Relaxed surfaces of SnIrSe (P21)

Miller indices refer to the conventional cell with roughly a = 6.5 Å, b = 6.4 Å, c = 6.5 Å, beta = 114.0°. A slab's termination, or an adsorbate's site, needn't be the most stable one. Unless it was free, the lattice is the bulk crystal's, which may come from another functional.

A (100) slab (8 Ir, 8 Se and 8 Sn atoms), relaxed in r2SCAN:
24
Lattice="6.3818 0 0 0 6.549 0 0 0 24.3194" pbc="T T F"
Se 4.696 0.252 7.187
Sn 3.262 3.453 7.462
Ir 2.423 1.092 7.916
Ir 5.465 4.638 8.061
Se 1.473 5.397 8.108
Sn 0.071 2.122 8.215
Sn 3.23 1.844 10.243
Se 4.653 5.213 10.2
Ir 2.318 5.979 10.504
Ir 5.512 2.957 10.621
Sn 0.025 0.49 11.277
Se 1.535 3.724 11.289
Se 4.726 2.825 13.03
Sn 3.216 6.059 13.042
Ir 2.322 3.592 13.698
Ir 5.509 0.57 13.815
Se 1.463 1.336 14.119
Sn 0.039 4.705 14.076
Sn 3.262 4.427 16.105
Se 4.664 1.153 16.211
Ir 2.274 1.911 16.259
Ir 5.614 5.457 16.403
Sn 0.071 3.096 16.857
Se 1.505 6.297 17.132

A (001) slab (8 Ir, 8 Se and 8 Sn atoms), relaxed in r2SCAN with the first 12 atoms held:
24
Lattice="6.3818 0 0 0 6.4538 0 0 0 24.7512" pbc="T T F"
Se 1.552 4.472 10.115
Sn 0.044 1.047 10.455
Ir 5.519 3.541 10.562
Ir 2.328 0.147 11.208
Sn 3.235 2.641 11.315
Se 4.742 5.67 11.655
Sn 0.021 3.102 13.096
Se 1.501 6.072 13.465
Ir 2.315 1.922 13.648
Ir 5.506 5.454 14.058
Se 4.692 1.304 14.241
Sn 3.212 4.274 14.61
Se 1.462 2.367 7.31
Sn 0.057 5.83 7.485
Ir 2.286 4.616 7.877
Ir 5.584 1.667 8.158
Se 4.634 3.925 8.168
Sn 3.205 0.606 8.499
Se 1.525 1.719 16.142
Ir 5.462 0.918 16.445
Sn 0.052 4.852 16.499
Ir 2.405 3.884 17.023
Sn 3.28 6.266 17.138
Se 4.704 2.974 17.551

A (010) slab (8 Ir, 8 Se and 8 Sn atoms), relaxed in r2SCAN with the first 12 atoms held:
24
Lattice="6.4538 0 0 -2.7658 5.9363 0 0 0 25.6269" pbc="T T F"
Se 4.472 2.198 10.402
Se -0.381 5.548 10.351
Ir 0.147 3.291 11.178
Ir 1.922 5.731 11.166
Sn 0.586 0.757 12.062
Sn 2.641 3.398 12.085
Se 4.069 0.388 13.542
Se -0.784 3.738 13.592
Ir 1.766 0.205 14.356
Ir 3.541 2.645 14.369
Sn 1.047 2.538 15.276
Sn 3.102 5.18 15.253
Se 4.207 0.436 7.039
Se -0.911 3.754 7.228
Ir 1.985 0.163 8.117
Ir 3.591 2.541 8.157
Sn 1.053 2.553 8.824
Sn 3.139 5.176 8.808
Se -0.527 5.597 16.818
Se 4.44 2.239 16.872
Ir 1.792 5.664 17.435
Ir 0.22 3.385 17.471
Sn 0.245 0.907 18.421
Sn 2.603 3.474 18.717

A (10-1) slab (8 Ir, 8 Se and 8 Sn atoms), relaxed in r2SCAN:
24
Lattice="6.3818 0 0 0 6.9886 0 0 0 26.3057" pbc="T T F"
Se 2.2 2.51 7.011
Se 2.245 6.143 7.53
Ir 2.156 4.069 8.814
Ir 2.105 1.143 8.975
Sn 0.046 4.332 10.062
Sn 0.002 0.931 10.418
Sn 3.057 6.073 10.383
Sn 3.116 2.683 10.794
Ir 5.319 5.89 11.78
Ir 5.376 2.867 11.994
Se 1.348 6.067 12.67
Se 1.42 2.758 13.062
Se 4.611 0.825 13.244
Se 4.539 4.504 13.636
Ir 2.185 0.716 14.312
Ir 2.128 4.682 14.526
Sn 6.307 0.9 15.512
Sn 3.193 2.652 15.887
Sn 6.248 4.498 15.923
Sn 3.236 6.24 16.244
Ir 5.296 2.44 17.33
Ir 5.347 6.503 17.491
Se 5.436 4.428 18.776
Se 5.391 1.073 19.294
